Relaxed surfaces of Tb2MgNi2Cd2 (Cmmm)

Miller indices refer to the conventional cell with roughly a = 3.9 Å, b = 20.8 Å, c = 3.7 Å. A slab's termination, or an adsorbate's site, needn't be the most stable one. Unless it was free, the lattice is the bulk crystal's, which may come from another functional.

A (010) slab (2 Cd, 1 Mg, 2 Ni and 2 Tb atoms), relaxed in RPBE with the first 4 atoms held:
7
Lattice="3.7225 0 0 0 3.9107 0 0 0 24.2958" pbc="T T F"
Mg 0 0 6.567
Cd 1.861 1.955 8.058
Tb 0 0 10.107
Ni 1.861 1.955 10.986
Ni 1.861 0 12.46
Tb 0 1.955 13.302
Cd 1.861 0 15.346

A (010) slab with H added as an adsorbate (4 Cd, 1 H, 2 Mg, 4 Ni and 4 Tb atoms), relaxed in RPBE with the first 8 atoms held:
15
Lattice="3.7225 3.9107 0 -3.7225 3.9107 0 0 0 24.2958" pbc="T T F"
Mg 0 0 6.567
Mg 0 3.911 6.567
Cd -1.861 1.955 8.058
Cd 1.861 1.955 8.058
Tb 0 0 10.107
Tb 0 3.911 10.107
Ni -1.861 1.955 10.986
Ni 1.861 1.955 10.986
Ni 1.877 3.853 12.398
Ni -1.877 3.969 12.398
Tb -0.11 1.972 13.39
Tb 0.11 5.849 13.39
H -1.861 1.955 15.063
Cd 1.968 3.712 15.314
Cd -1.968 4.109 15.314

A (010) slab with H added as an adsorbate (4 Cd, 1 H, 2 Mg, 4 Ni and 4 Tb atoms), relaxed in RPBE with the first 8 atoms held:
15
Lattice="3.7225 3.9107 0 -3.7225 3.9107 0 0 0 24.2958" pbc="T T F"
Mg 0 0 6.567
Mg 0 3.911 6.567
Cd -1.861 1.955 8.058
Cd 1.861 1.955 8.058
Tb 0 0 10.107
Tb 0 3.911 10.107
Ni -1.861 1.955 10.986
Ni 1.861 1.955 10.986
Ni -1.68 3.891 12.404
Ni 1.68 3.93 12.404
Tb 0.024 1.762 13.368
Tb -0.024 6.059 13.368
H 0 0 14.989
Cd -1.592 3.679 15.32
Cd 1.592 4.143 15.32

A (010) slab with H added as an adsorbate (4 Cd, 1 H, 2 Mg, 4 Ni and 4 Tb atoms), relaxed in RPBE with the first 8 atoms held:
15
Lattice="3.7225 3.9107 0 -3.7225 3.9107 0 0 0 24.2958" pbc="T T F"
Mg 0 0 6.567
Mg 0 3.911 6.567
Cd -1.861 1.955 8.058
Cd 1.861 1.955 8.058
Tb 0 0 10.107
Tb 0 3.911 10.107
Ni -1.861 1.955 10.986
Ni 1.861 1.955 10.986
Ni -1.861 3.911 12.464
Ni 1.861 3.911 12.464
Tb 0 5.866 13.252
Tb 0 1.955 13.399
Cd -1.861 3.911 15.313
Cd 1.861 3.911 15.313
H 0 1.955 15.608

A (010) slab (4 Cd, 2 Mg, 4 Ni and 4 Tb atoms), relaxed in RPBE with the first 10 atoms held:
14
Lattice="3.7225 3.9107 0 -3.7225 3.9107 0 0 0 24.2958" pbc="T T F"
Cd -1.861 3.911 6.446
Cd 1.861 3.911 6.446
Tb 0 1.955 8.489
Tb 0 5.866 8.489
Ni -1.861 3.911 9.331
Ni 1.861 3.911 9.331
Ni -1.861 1.955 10.81
Ni 1.861 1.955 10.81
Tb 0 0 11.689
Tb 0 3.911 11.689
Cd -1.861 2.006 13.731
Cd -1.861 5.815 13.731
Mg 0.077 3.911 15.207
Mg 3.646 3.911 15.207

A (010) slab (4 Cd, 2 Mg, 4 Ni and 4 Tb atoms), relaxed in r2SCAN with the first 8 atoms held:
14
Lattice="3.6199 0 0 0 3.8169 0 0 0 34.5751" pbc="T T F"
Ni 1.81 1.908 12.167
Ni 1.81 0 13.626
Tb 0 1.908 14.509
Cd 1.81 0 16.472
Mg 0 1.908 18.103
Cd 1.81 0 19.734
Tb 0 1.908 21.697
Ni 1.81 0 22.58
Mg 0 0 7.829
Cd 1.81 1.908 9.277
Tb 0 0 11.286
Ni 1.81 1.908 24.005
Tb 0 0 24.898
Cd 1.81 1.908 26.839

A (010) slab (4 Cd, 2 Mg, 4 Ni and 4 Tb atoms), relaxed in r2SCAN with the first 7 atoms held:
14
Lattice="3.6199 0 0 0 3.8169 0 0 0 34.2427" pbc="T T F"
Tb 0 1.908 12.915
Ni 1.81 0 13.798
Ni 1.81 1.908 15.257
Tb 0 0 16.14
Cd 1.81 1.908 18.103
Mg 0 0 19.734
Cd 1.81 1.908 21.365
Cd 1.81 0 7.869
Mg 0 1.908 9.321
Cd 1.81 0 10.997
Tb 0 0 23.33
Ni 1.81 1.908 24.233
Ni 1.81 0 25.658
Tb 0 1.908 26.516

A (111) slab (8 Cd, 4 Mg, 8 Ni and 8 Tb atoms), relaxed in r2SCAN:
28
Lattice="5.2605 0 0 -1.3847 10.4954 0 0 0 24.3181" pbc="T T F"
Tb 1.379 6.628 7.818
Ni 3.967 5.866 7.864
Cd 3.979 8.617 8.076
Mg 1.342 10.161 8.386
Cd 0.123 1.277 8.458
Tb 2.778 3.296 8.639
Ni 0.117 4.155 8.75
Ni 1.55 5.414 10.226
Tb 4.165 6.269 10.399
Cd 1.534 8.186 10.652
Cd 2.919 1.01 11.026
Mg -1.095 9.84 10.972
Tb 0.287 2.953 11.254
Ni 2.926 3.795 11.369
Ni 4.276 5.058 12.949
Tb 1.655 5.899 13.064
Cd -0.977 7.842 13.292
Mg 1.652 9.508 13.347
Cd 0.407 0.666 13.666
Tb 3.037 2.583 13.919
Ni 0.392 3.438 14.092
Ni 1.825 4.698 15.568
Tb 4.424 5.556 15.679
Cd 1.818 7.575 15.86
Mg -0.785 9.187 15.933
Cd 3.223 0.235 16.242
Tb 0.563 2.224 16.5
Ni 3.235 2.986 16.454

A (061) slab (10 Cd, 5 Mg, 10 Ni and 10 Tb atoms), relaxed in r2SCAN:
35
Lattice="3.8169 0 0 1.9085 15.0454 0 0 0 26.4546" pbc="T T F"
Ni 3.817 9.109 7.82
Tb 3.817 11.94 8.026
Tb 1.908 7.118 8.215
Cd 3.817 4.212 8.273
Mg 1.908 1.752 8.474
Cd 1.908 14.463 8.521
Ni 1.908 10.112 8.668
Ni 3.817 6.374 10.008
Tb 3.817 9.31 10.514
Cd 1.908 11.975 10.687
Cd 3.817 1.73 10.817
Tb 1.908 4.443 10.813
Mg 3.817 14.328 10.905
Ni 1.908 7.362 11.098
Ni 3.817 3.753 12.726
Tb 3.817 6.704 13.014
Cd 1.908 9.363 13.167
Mg 3.817 11.801 13.227
Cd 1.908 14.239 13.288
Tb 1.908 1.852 13.441
Ni 1.908 4.804 13.729
Ni 3.817 1.194 15.357
Mg 3.817 9.273 15.55
Tb 3.817 4.113 15.642
Cd 1.908 6.826 15.637
Cd 1.908 11.627 15.768
Tb 3.817 14.292 15.941
Ni 1.908 2.182 16.447
Ni 1.908 13.489 17.786
Cd 1.908 9.139 17.934
Mg 3.817 6.804 17.98
Tb 3.817 1.438 18.239
Cd 1.908 4.344 18.181
Tb 3.817 11.662 18.428
Ni 3.817 14.493 18.635

A (151) slab (10 Cd, 5 Mg, 10 Ni and 10 Tb atoms), relaxed in r2SCAN:
35
Lattice="5.2605 0 0 -1.6632 12.3104 0 0 0 26.9705" pbc="T T F"
Cd -1.25 9.377 8.046
Tb 1.381 11.255 8.731
Ni 4.218 1.539 9.017
Ni -1.265 11.92 9.14
Tb 1.638 2.29 9.291
Mg 4.144 6.66 9.374
Cd 1.521 8.172 9.841
Cd 4.24 3.915 10.327
Ni 1.835 0.176 10.987
Tb -1.085 9.789 11.005
Mg 1.609 5.328 11.232
Ni 1.526 10.537 11.397
Tb 4.455 0.891 11.494
Cd 4.288 6.663 12.279
Cd 1.813 2.544 12.55
Tb 1.656 8.339 13.202
Ni 2.903 11.023 13.291
Mg 4.433 3.904 13.485
Ni -0.961 9.096 13.679
Tb 0.285 11.78 13.769
Cd 1.792 5.265 14.42
Cd 4.578 1.146 14.692
Tb -0.85 6.918 15.476
Ni 0.416 9.582 15.574
Mg 1.996 2.481 15.739
Ni 1.77 7.633 15.983
Tb 3.027 10.33 15.965
Cd 4.625 3.894 16.643
Cd 0.42 11.947 17.129
Mg 4.722 1.148 17.597
Tb 1.967 5.519 17.68
Ni 3.207 8.199 17.831
Ni -0.613 6.27 17.954
Tb 0.561 8.864 18.239
Cd 3.192 10.742 18.924
